Relaxed structures: P-4m2 AlInP2(112) [zincblende (110)] on P-3m1 SrZn2As2(10-11)

3 cells of AlInP2(112) on 4 of SrZn2As2(10-11), with [02-1] along [01-1-1]; the film is strained by +4.6% and −4.3% in the plane and +0.4% along its normal. The learned potential PET-MAD placed the film on the substrate, for up to three pairs of terminations. DFT then relaxed up to 6 Å on each side of the interface, with the rest of the substrate held and the rest of the film rigid, and the same atoms of each slab alone.

The strained slab of P-4m2 AlInP2(112) [zincblende (110)] alone (27 Al, 27 In and 54 P atoms), relaxed in r2SCAN+rVV10:
108
Lattice="-6.3034 8.1093 0 -10.5056 -8.1093 0 0 0 30.24" pbc="T T F"
P -9.528 -3.948 6.789
P -8.127 1.458 6.789
P -6.726 6.864 6.789
P -13.647 -2.681 6.966
P -4.541 0.021 6.966
P -12.246 2.725 6.966
In -11.235 -2.206 7.448
In -2.13 0.497 7.448
In -9.834 3.2 7.448
Al -7.359 -3.594 7.532
Al -15.063 -0.891 7.531
Al -5.958 1.812 7.531
In -9.902 -5.202 8.993
Al -13.786 -3.854 9.024
P -6.924 -1.848 9.028
Al -4.681 -1.151 9.024
In -8.501 0.204 8.993
P -14.628 0.855 9.028
Al -12.385 1.552 9.025
P -5.523 3.558 9.028
In -7.1 5.61 8.993
P -10.939 -0.409 9.187
P -1.834 2.294 9.187
P -9.538 4.997 9.187
P -13.399 -2.536 11.002
P -4.294 0.167 11.002
P -11.998 2.87 11.002
In -7.285 -3.213 11.147
Al -11.148 -1.828 11.115
In -14.99 -0.51 11.147
Al -2.043 0.875 11.115
In -5.885 2.194 11.146
Al -9.747 3.578 11.115
P -9.73 -3.821 11.163
P -8.329 1.586 11.163
P -6.929 6.992 11.163
P -12.185 -5.885 13.032
P -10.784 -0.479 13.032
P -9.383 4.927 13.032
Al -9.941 -5.192 13.11
In -13.77 -3.858 13.128
In -4.665 -1.155 13.128
Al -8.54 0.214 13.11
In -12.369 1.548 13.128
Al -7.139 5.62 13.11
P -7.104 -1.76 13.206
P -14.808 0.943 13.206
P -5.703 3.646 13.206
P -9.569 -3.854 15.045
P -8.169 1.552 15.045
P -6.768 6.958 15.045
Al -7.325 -3.161 15.122
In -11.154 -1.827 15.141
Al -15.029 -0.458 15.122
In -2.049 0.876 15.141
Al -5.924 2.245 15.122
In -9.754 3.579 15.141
P -13.593 -2.432 15.219
P -4.488 0.271 15.219
P -12.192 2.974 15.219
Al -13.814 -3.833 17.135
P -6.954 -1.823 17.058
Al -4.709 -1.13 17.135
P -14.658 0.88 17.058
Al -12.414 1.573 17.135
P -5.553 3.583 17.058
In -9.939 -5.202 17.154
P -10.977 -0.401 17.232
In -8.539 0.204 17.154
P -1.873 2.302 17.232
P -9.577 5.006 17.232
In -7.138 5.61 17.154
In -7.305 -3.202 19.134
P -13.444 -2.541 19.098
Al -11.2 -1.817 19.122
In -15.009 -0.499 19.134
P -4.34 0.162 19.098
Al -2.096 0.886 19.122
In -5.905 2.204 19.134
P -12.044 2.865 19.098
Al -9.8 3.59 19.122
P -9.756 -3.789 19.259
P -8.355 1.618 19.259
P -6.955 7.024 19.259
P -12.231 -5.87 21.055
P -10.83 -0.463 21.055
P -9.43 4.943 21.055
Al -9.989 -5.187 21.211
P -7.154 -1.758 21.241
Al -8.588 0.219 21.211
P -14.858 0.945 21.241
P -5.753 3.648 21.241
Al -7.188 5.626 21.211
In -4.725 -1.141 21.278
In -12.429 1.562 21.278
In -3.324 4.265 21.278
Al -7.473 -3.544 22.726
Al -15.178 -0.841 22.726
Al -6.073 1.863 22.726
In -11.232 -2.219 22.796
In -2.127 0.484 22.796
In -9.832 3.187 22.796
P -9.649 -4.112 23.3
P -8.248 1.294 23.3
P -6.848 6.701 23.3
P -13.645 -2.468 23.44
P -4.54 0.235 23.44
P -12.244 2.938 23.44
